Relaxed structures from a DFT study of interstitial O in amorphous InGaZnO4

They can include metastable forms and reference structures, such as a clean host or a free molecule. Learned potentials proposed many of the starting structures, and made any amorphous part.

A periodic cell (24 Ga, 24 In, 97 O and 24 Zn atoms, charge -1, net moment 1 μB), relaxed in HSE06:
169
Lattice="12.855 0 0 0 12.855 0 0 0 12.855" pbc="T T T"
O 5.364 7.501 0.233
O 8.264 7.423 0.35
O 0.794 7.604 0.256
O 11.273 8.637 0.303
In 2.781 7.856 0.394
O 2.929 9.928 0.532
Zn 4.718 10.741 0.796
In 7.964 11.502 0.949
O 0.775 3.908 0.977
O 0.24 10.989 1.039
Zn 11.254 10.435 1.097
Ga 5.899 0.778 1.165
Zn 7.917 3.483 1.194
Ga 6.634 8.542 1.279
In 11.642 4.14 1.428
Zn 0.711 0.385 1.475
Ga 10.314 1.043 1.463
In 4.884 5.826 1.51
O 11.117 6.054 1.495
Zn 12.36 7.454 1.647
O 9.883 2.874 1.694
O 4.4 1.704 1.808
Zn 2.364 3.159 1.76
Zn 9.36 6.706 1.85
O 6.485 4.612 1.958
O 8.074 9.635 1.982
O 7.011 2.001 2.126
O 2.327 12.209 2.072
O 3.329 7.055 2.174
O 6.333 12.141 2.164
O 5.316 9.608 2.27
O 11.848 0.585 2.354
O 9.143 12.788 2.375
In 1.454 10.471 2.739
O 3.652 4.316 2.766
O 6.262 7.173 2.775
O 1.59 1.792 2.954
O 10.635 10.493 2.971
In 5.463 3.095 3.143
O 0.369 8.472 3.077
O 8.792 5.301 3.22
In 3.339 0.628 3.313
O 9.913 7.793 3.425
Zn 4.561 8.225 3.448
Ga 9.161 9.446 3.428
Zn 7.882 0.906 3.539
O 11.771 3.778 3.546
Ga 7.04 5.741 3.666
In 6.142 10.909 3.789
Zn 10.892 12.325 3.787
Zn 9.934 3.003 3.864
O 2.75 9.333 3.877
O 1.337 5.868 3.976
Zn 11.879 9.417 4.099
Ga 3.09 5.239 4.24
Ga 1.771 7.745 4.186
In 0.058 1.818 4.344
O 0.085 11.136 4.3
O 4.317 12.004 4.52
O 4.395 1.967 4.561
O 5.933 4.592 4.594
Ga 12.804 4.864 4.618
O 10.921 1.368 4.691
O 8.281 2.465 4.653
O 3.599 6.951 4.782
O 8.092 10.065 4.786
In 9.713 6.262 4.855
O 6.995 12.654 4.932
O 5.437 9.418 5.066
Zn 3.683 10.302 5.342
O 7.686 6.864 5.378
O 0.802 3.478 5.476
O 11.652 5.879 5.603
O 10.898 8.953 5.673
In 5.283 0.621 5.806
O 0.809 0.582 5.908
O 1.074 8.076 5.914
O 10.206 11.894 5.863
Ga 0.648 11.653 5.969
Zn 8.283 11.789 6.045
O 3.325 4.673 6.067
In 7.135 8.747 6.136
Zn 5.232 4.131 6.33
O 9.082 4.774 6.258
Zn 10.616 0.899 6.544
Zn 12.15 7.689 6.469
O 2.217 10.892 6.482
In 8.002 2.891 6.638
In 3.968 6.773 6.84
Ga 10.767 10.397 6.768
Ga 1.9 3.777 6.938
O 5.806 2.416 7.004
Ga 7.747 5.741 7.129
Ga 1.819 9.233 7.126
O 3.656 8.814 7.163
O 5.8 5.86 7.326
O 8.781 1.093 7.4
O 12.469 10.812 7.351
O 7.43 10.738 7.472
Zn 11.769 5.268 7.619
O 11.851 1.798 7.674
O 4.78 12.731 7.66
Zn 0.879 1.125 7.837
O 2.535 2.309 7.835
O 5.757 8.723 7.764
O 0.863 4.972 7.861
O 11.329 7.085 8.037
O 8.105 7.338 8.044
In 5.378 10.813 8.208
O 7.683 4.16 8.318
O 9.89 9.972 8.3
In 4.463 1.832 8.622
O 3.172 6.609 8.729
O 1.267 8.943 8.81
Zn 6.396 7.083 9.013
In 9.876 7.953 9.12
Ga 8.604 1.059 9.219
Ga 11.446 2.603 9.23
Ga 8.365 10.677 9.164
O 1.051 12.522 9.192
O 11.232 4.418 9.255
In 12.652 10.386 9.5
In 1.486 5.893 9.639
In 3.257 8.536 9.642
O 3.852 10.485 9.564
Zn 2.803 12.005 9.642
O 6.946 1.573 9.848
O 6.574 11.159 9.942
O 9.849 2.119 9.993
O 4.796 3.377 10.032
O 9.042 12.255 9.964
O 0.071 2.073 10.182
In 6.864 3.756 10.18
O 4.115 0.592 10.332
O 5.347 8.12 10.281
O 8.358 9.164 10.361
O 11.273 8.97 10.48
O 6.559 5.835 10.64
O 1.961 4.297 10.813
Ga 11.218 5.432 10.805
O 12.706 6.526 10.754
O 11.835 11.951 10.76
Ga 0.34 0.345 10.896
O 9.764 6.582 10.898
Zn 6.439 9.478 11.043
In 6.102 12.848 11.024
O 0.876 9.685 11.241
O 3.109 7.232 11.301
Ga 3.621 3.807 11.387
Ga 4.982 6.665 11.466
Ga 10.186 12.292 11.45
O 2.015 12.268 11.642
Ga 12.601 8.221 11.703
Zn 9.766 2.776 11.828
In 0.634 3.123 11.934
Zn 8.134 5.948 11.86
O 8.132 3.904 12.05
O 11.36 4.01 12.044
In 9.561 8.748 12.042
Ga 3.3 0.674 12.093
O 2.921 2.415 12.435
O 4.471 5.06 12.399
O 10.148 0.943 12.497
O 0.339 1.147 12.599
Ga 1.504 10.738 12.57
O 7.232 0.374 12.688
O 9.704 10.94 12.659
O 6.521 10.095 12.811
O 4.699 12.573 12.78

A periodic cell (24 Ga, 24 In, 97 O and 24 Zn atoms, charge -2), relaxed in r2SCAN:
169
Lattice="12.855 0 0 0 12.855 0 0 0 12.855" pbc="T T T"
O 11.291 8.613 0.232
O 8.211 7.336 0.348
O 5.287 7.474 0.26
O 0.818 7.647 0.278
In 2.822 7.822 0.472
O 2.909 9.93 0.595
Zn 4.723 10.71 0.807
In 7.977 11.454 0.91
O 0.796 4.065 0.965
Zn 11.258 10.404 0.998
O 0.218 10.993 1.008
Ga 5.929 0.745 1.104
Zn 7.882 3.469 1.084
O 11.038 6.083 1.294
Ga 6.626 8.493 1.26
In 11.623 4.173 1.4
Zn 0.684 0.465 1.554
Ga 10.283 1.085 1.564
In 4.906 5.76 1.564
Zn 12.324 7.433 1.612
O 9.857 2.918 1.699
O 4.505 1.698 1.814
Zn 9.301 6.607 1.856
O 8.122 9.548 1.869
O 7.114 1.945 1.979
O 6.561 4.585 2.016
Zn 2.149 3.488 2.131
O 2.248 12.256 2.114
O 6.409 12.139 2.155
O 3.378 7.059 2.286
O 5.35 9.596 2.272
O 9.189 12.717 2.433
O 11.809 0.644 2.557
In 1.442 10.44 2.712
O 3.712 4.332 2.841
O 6.327 7.165 2.777
O 10.659 10.338 2.858
O 1.501 1.88 2.993
O 0.404 8.375 3.058
In 5.628 3.037 3.233
In 3.316 0.719 3.264
Ga 9.158 9.361 3.347
O 8.831 5.207 3.351
O 9.922 7.704 3.378
Zn 7.865 0.863 3.493
O 11.888 3.955 3.472
Zn 4.638 8.239 3.519
Zn 10.873 12.107 3.719
Ga 7.054 5.784 3.793
In 6.184 10.922 3.796
Zn 9.518 3.319 3.864
O 2.782 9.349 3.859
O 1.55 5.853 4.113
Zn 11.873 9.257 4.057
Ga 1.871 7.725 4.202
O 12.815 11.067 4.203
In 12.614 1.973 4.255
Ga 3.406 5.273 4.431
O 4.324 12.02 4.436
O 7.712 2.571 4.515
O 4.38 1.978 4.571
O 5.701 4.779 4.596
Ga 0.064 4.929 4.646
O 8.165 10.089 4.693
O 10.532 1.892 4.761
O 6.999 12.665 4.932
In 9.775 6.309 4.962
O 3.754 7.04 4.964
O 5.485 9.435 5.076
Zn 3.656 10.396 5.307
O 7.75 6.886 5.386
O 0.699 3.455 5.545
O 11.723 5.913 5.653
O 10.862 8.866 5.651
O 10.239 11.942 5.705
O 0.276 0.624 5.846
In 5.236 0.578 5.808
O 1.098 8.231 5.866
Ga 0.45 11.693 5.857
O 3.36 4.541 6.142
In 7.255 8.828 6.115
Zn 8.307 11.999 6.146
O 9.025 4.654 6.169
O 2.085 11.117 6.341
Zn 10.708 0.969 6.443
Zn 5.238 4.156 6.441
Zn 12.261 7.733 6.516
In 7.946 2.768 6.575
Ga 10.685 10.386 6.664
Ga 1.914 3.699 6.921
O 5.771 2.371 7.017
In 4.389 7.239 6.992
O 3.672 9.266 7.1
Ga 1.831 9.432 7.063
Ga 7.805 5.595 7.245
O 8.76 0.966 7.343
O 12.354 10.845 7.287
O 5.902 5.757 7.382
O 7.42 10.78 7.384
Zn 11.881 5.247 7.657
O 4.737 12.608 7.651
Zn 0.778 1.082 7.799
O 11.783 1.768 7.775
O 2.475 2.153 7.779
O 6.024 8.517 7.751
O 0.923 4.876 7.934
O 11.549 7.085 8.102
In 5.257 10.553 8.091
O 8.373 7.073 8.165
O 9.824 9.921 8.204
O 7.796 3.977 8.338
In 4.429 1.754 8.595
O 3.117 6.91 8.624
O 1.237 9.115 8.729
Zn 6.685 7.259 9.148
In 10.02 7.934 9.119
Ga 8.307 10.618 9.105
Ga 8.599 1.009 9.188
O 0.998 12.491 9.191
Ga 11.439 2.61 9.313
O 11.203 4.424 9.277
In 12.643 10.478 9.456
In 1.595 5.914 9.616
Zn 2.778 12.006 9.556
O 3.867 10.515 9.714
O 6.928 1.503 9.806
In 3.062 8.652 9.845
O 6.536 11.049 9.835
O 9.018 12.193 9.943
O 9.855 2.011 10.045
O 4.787 3.353 9.982
O 0.1 2.077 10.232
In 6.855 3.709 10.154
O 4.098 0.538 10.312
O 5.3 8.101 10.3
O 8.337 9.083 10.322
O 11.33 9.024 10.447
O 6.599 5.824 10.633
O 2.021 4.322 10.814
Ga 11.276 5.424 10.845
O 12.767 6.52 10.76
O 11.823 11.96 10.822
In 6.078 12.734 10.938
Ga 0.317 0.363 10.973
O 9.831 6.593 10.959
Zn 6.38 9.468 11.025
O 1.002 9.637 11.193
O 3.071 7.154 11.337
Ga 3.662 3.765 11.389
Ga 4.989 6.635 11.455
Ga 10.141 12.301 11.45
Ga 12.641 8.218 11.672
O 1.951 12.29 11.66
Zn 8.174 5.896 11.833
Zn 9.788 2.723 11.862
In 0.731 3.121 11.979
O 8.153 3.865 12.002
O 11.384 3.961 12.037
In 9.524 8.679 12.038
Ga 3.309 0.629 12.076
O 2.894 2.357 12.335
O 4.545 5.005 12.404
O 7.232 0.277 12.595
O 10.122 0.906 12.588
Ga 1.503 10.724 12.565
O 9.694 10.896 12.616
O 0.233 1.184 12.696
O 6.496 10.058 12.79
O 4.686 12.511 12.777

A periodic cell (24 Ga, 24 In, 97 O and 24 Zn atoms, charge -2), relaxed in HSE06:
169
Lattice="12.855 0 0 0 12.855 0 0 0 12.855" pbc="T T T"
O 11.296 8.606 0.216
O 8.246 7.334 0.336
O 5.331 7.461 0.256
O 0.825 7.636 0.26
In 2.817 7.82 0.458
O 2.932 9.911 0.546
Zn 4.726 10.685 0.772
In 7.977 11.443 0.911
O 0.793 4.039 0.958
Zn 11.256 10.39 1
O 0.227 10.961 1.024
Ga 5.926 0.73 1.115
Zn 7.867 3.463 1.076
Ga 6.632 8.494 1.262
In 11.63 4.172 1.397
O 11.061 6.078 1.353
In 4.916 5.762 1.55
Zn 0.683 0.47 1.568
Ga 10.285 1.089 1.563
Zn 12.35 7.434 1.603
O 9.864 2.92 1.694
O 4.495 1.676 1.817
Zn 9.319 6.623 1.864
O 8.126 9.543 1.86
O 7.087 1.954 1.981
O 6.541 4.579 2.011
Zn 2.143 3.477 2.137
O 2.229 12.239 2.147
O 3.399 7.05 2.246
O 6.447 12.149 2.18
O 5.358 9.604 2.266
O 9.192 12.73 2.43
O 11.806 0.649 2.556
In 1.404 10.45 2.748
O 3.701 4.343 2.845
O 6.332 7.161 2.776
O 10.637 10.342 2.859
O 1.51 1.87 3.01
O 0.386 8.385 3.076
In 5.604 3.042 3.22
In 3.316 0.707 3.264
O 8.819 5.206 3.353
O 9.897 7.712 3.409
Ga 9.138 9.366 3.35
Zn 7.828 0.84 3.48
O 11.928 3.939 3.453
Zn 4.623 8.236 3.493
Zn 10.855 12.117 3.72
Ga 7.049 5.779 3.79
O 2.759 9.342 3.847
In 6.161 10.924 3.797
Zn 9.503 3.293 3.864
O 1.528 5.874 4.113
Zn 11.839 9.266 4.053
Ga 1.84 7.742 4.236
O 12.789 11.071 4.221
In 12.628 1.975 4.265
Ga 3.371 5.287 4.42
O 4.316 12.021 4.438
O 7.73 2.541 4.529
O 4.392 1.961 4.554
O 5.725 4.757 4.592
Ga 0.05 4.932 4.641
O 8.134 10.086 4.685
O 10.566 1.9 4.765
O 6.976 12.655 4.945
In 9.751 6.29 4.958
O 3.738 7.041 4.963
O 5.469 9.429 5.056
Zn 3.641 10.391 5.296
O 7.748 6.895 5.398
O 0.688 3.47 5.552
O 11.7 5.913 5.635
O 10.86 8.897 5.662
O 10.222 11.946 5.723
O 0.301 0.623 5.846
In 5.227 0.578 5.805
O 1.091 8.229 5.898
Ga 0.433 11.694 5.871
O 3.346 4.532 6.114
In 7.227 8.833 6.093
O 8.993 4.652 6.165
Zn 8.29 12.008 6.16
O 2.065 11.1 6.325
Zn 5.222 4.168 6.431
Zn 10.694 0.987 6.451
Zn 12.227 7.737 6.502
In 7.918 2.771 6.577
Ga 10.682 10.402 6.683
Ga 1.912 3.703 6.916
O 5.747 2.373 7.016
In 4.381 7.26 6.98
O 3.674 9.278 7.094
Ga 1.835 9.434 7.079
Ga 7.791 5.602 7.239
O 12.345 10.862 7.314
O 8.753 0.991 7.353
O 5.885 5.779 7.371
O 7.413 10.781 7.395
O 4.742 12.611 7.641
Zn 11.898 5.258 7.663
O 6.017 8.528 7.732
Zn 0.787 1.071 7.803
O 11.792 1.752 7.787
O 2.478 2.167 7.783
O 0.941 4.887 7.934
O 11.528 7.086 8.093
In 5.271 10.564 8.097
O 8.366 7.051 8.193
O 9.806 9.913 8.202
O 7.758 3.979 8.325
In 4.418 1.751 8.591
O 3.113 6.919 8.615
O 1.266 9.149 8.753
Zn 6.659 7.237 9.124
In 10.012 7.935 9.113
Ga 8.312 10.625 9.111
Ga 8.615 1.018 9.196
O 1.014 12.49 9.209
Ga 11.456 2.606 9.315
O 11.227 4.417 9.275
In 12.651 10.481 9.474
In 1.611 5.908 9.613
Zn 2.79 11.991 9.586
O 3.883 10.498 9.701
O 6.956 1.509 9.832
In 3.092 8.644 9.836
O 6.544 11.065 9.844
O 9.032 12.2 9.942
O 9.869 2.024 10.041
O 4.796 3.334 9.984
O 0.103 2.075 10.248
In 6.856 3.706 10.151
O 4.123 0.531 10.309
O 5.32 8.095 10.298
O 8.354 9.1 10.335
O 11.333 9.019 10.43
O 6.598 5.808 10.633
O 12.785 6.525 10.739
O 2.029 4.328 10.817
Ga 11.296 5.427 10.831
O 11.827 11.967 10.822
O 9.852 6.593 10.947
In 6.098 12.747 10.941
Ga 0.329 0.358 10.977
Zn 6.405 9.469 11.019
O 0.974 9.655 11.209
O 3.097 7.174 11.335
Ga 3.671 3.768 11.382
Ga 5.009 6.638 11.459
Ga 10.149 12.3 11.456
Ga 12.644 8.219 11.659
O 1.968 12.284 11.67
Zn 8.188 5.897 11.812
Zn 9.803 2.731 11.858
In 0.747 3.114 11.977
O 8.153 3.862 11.996
O 11.395 3.978 12.038
In 9.539 8.672 12.029
Ga 3.325 0.627 12.067
O 2.911 2.353 12.313
O 4.539 5.014 12.398
O 7.23 0.257 12.61
O 10.133 0.908 12.587
Ga 1.509 10.721 12.578
O 9.696 10.898 12.619
O 0.268 1.178 12.694
O 6.502 10.056 12.789
O 4.696 12.515 12.778

A periodic cell (24 Ga, 24 In, 96 O and 24 Zn atoms), relaxed in r2SCAN:
168
Lattice="12.855 0 0 0 12.855 0 0 0 12.855" pbc="T T T"
O 5.436 7.526 0.214
O 0.839 7.749 0.31
O 11.277 8.67 0.296
O 8.266 7.461 0.417
In 2.845 7.929 0.464
O 2.947 10.018 0.595
Zn 4.745 10.821 0.874
In 7.96 11.552 0.942
O 0.804 4.045 0.971
O 0.212 11.044 1.014
Zn 7.954 3.428 1.145
Zn 11.241 10.457 1.112
Ga 5.889 0.788 1.152
Ga 6.666 8.548 1.289
In 11.65 4.157 1.428
O 11.128 6.088 1.439
Zn 0.716 0.46 1.462
Ga 10.326 1.06 1.477
In 4.965 5.823 1.467
O 9.875 2.889 1.697
Zn 12.366 7.483 1.651
O 4.409 1.748 1.817
Zn 2.358 3.266 1.767
O 6.584 4.609 1.944
Zn 9.377 6.681 1.858
O 7.057 1.954 2.133
O 7.993 9.727 2.089
O 6.227 12.092 2.106
O 2.293 12.269 2.091
O 3.406 7.022 2.202
O 5.301 9.546 2.285
O 11.86 0.621 2.399
O 9.137 12.799 2.393
In 1.409 10.506 2.716
O 3.717 4.336 2.783
O 6.33 7.141 2.821
O 1.585 1.873 2.92
O 10.622 10.505 3
In 5.534 3.102 3.092
O 0.345 8.492 3.111
In 3.31 0.704 3.323
O 8.897 5.229 3.28
O 9.955 7.806 3.389
Ga 9.162 9.435 3.45
Zn 4.593 8.182 3.478
Zn 7.944 0.923 3.617
O 11.749 3.819 3.553
Ga 7.116 5.686 3.692
Zn 9.866 3.129 3.842
O 2.752 9.36 3.821
In 6.221 10.821 3.75
Zn 10.832 12.339 3.815
O 1.38 5.931 3.945
Zn 11.858 9.413 4.146
Ga 3.132 5.338 4.208
Ga 1.768 7.801 4.207
In 12.837 1.82 4.287
O 0.052 11.145 4.31
O 4.356 12.058 4.435
O 4.471 2.015 4.626
O 5.978 4.557 4.645
Ga 0.006 4.888 4.588
O 10.82 1.388 4.691
O 8.216 2.557 4.662
In 9.853 6.3 4.848
O 3.647 7.017 4.844
O 8.065 9.874 4.862
O 7.061 12.55 4.929
O 5.375 9.433 5.138
Zn 3.656 10.417 5.197
O 0.881 3.465 5.337
O 7.811 6.719 5.367
O 11.779 5.999 5.545
In 5.337 0.502 5.824
O 11.003 8.895 5.775
O 0.807 0.625 5.87
Zn 4.866 3.578 5.912
O 10.082 11.868 5.868
O 1.267 8.087 5.998
Ga 0.643 11.691 5.959
O 3.317 4.715 6.076
Zn 8.193 11.492 6.081
In 6.98 8.537 6.181
O 2.263 10.957 6.429
Zn 10.519 0.904 6.541
O 9.431 4.846 6.498
Zn 12.352 7.678 6.582
In 7.932 2.947 6.65
Ga 10.771 10.413 6.77
Ga 1.832 3.775 6.887
In 3.96 6.833 6.92
O 5.801 2.309 6.999
Ga 7.892 5.835 7.128
Ga 2.01 9.312 7.159
O 6.002 6.888 7.286
O 8.723 1.157 7.416
O 12.431 10.954 7.353
Zn 11.338 5.193 7.487
O 3.862 8.997 7.498
O 7.143 10.357 7.487
O 11.8 1.794 7.662
O 0.63 4.871 7.707
O 4.711 12.683 7.676
Zn 0.835 1.14 7.816
O 2.509 2.316 7.776
O 11.552 7.027 8.146
O 8.358 7.379 8.059
O 7.379 4.338 8.151
In 5.117 10.708 8.228
O 9.792 10.036 8.266
In 4.422 1.846 8.609
O 2.947 6.676 8.693
O 1.238 9.053 8.763
In 10.063 8.028 9.109
Ga 8.579 1.071 9.235
Ga 11.44 2.644 9.217
Zn 6.748 7.285 9.153
Ga 8.247 10.625 9.175
O 1.028 12.564 9.216
O 11.198 4.465 9.303
In 1.179 5.88 9.414
In 12.709 10.531 9.493
In 3.127 8.58 9.749
Zn 2.764 12.068 9.735
O 6.92 1.658 9.836
O 3.803 10.541 9.847
O 4.744 3.482 9.943
O 6.496 11.189 9.872
O 9.838 2.138 9.988
O 8.96 12.244 9.971
O 5.381 8.208 10.127
O 0.083 2.139 10.165
In 6.81 3.825 10.168
O 4.079 0.67 10.339
O 8.284 9.143 10.375
O 11.315 9.089 10.477
O 6.638 5.925 10.632
O 1.905 4.431 10.728
O 12.678 6.577 10.84
O 11.812 12.024 10.785
Ga 11.185 5.478 10.864
O 9.758 6.663 10.942
In 6.069 0.028 10.997
Ga 0.294 0.439 10.951
Zn 6.332 9.565 11.076
O 0.954 9.735 11.223
Ga 3.568 3.942 11.3
Ga 5.035 6.744 11.418
O 3.213 7.314 11.38
Ga 10.139 12.304 11.443
Ga 12.633 8.3 11.727
O 1.96 12.395 11.704
Zn 9.771 2.781 11.821
In 0.645 3.233 11.918
Zn 8.16 5.97 11.929
O 8.133 3.935 12.025
In 9.551 8.764 12.028
Ga 3.288 0.79 12.112
O 11.336 4.03 12.067
O 4.554 5.09 12.33
O 2.893 2.543 12.401
O 10.102 0.95 12.512
O 0.244 1.278 12.643
Ga 1.528 10.798 12.581
O 7.224 0.412 12.663
O 9.687 10.946 12.669
O 6.522 10.132 12.833
O 4.671 12.642 12.766
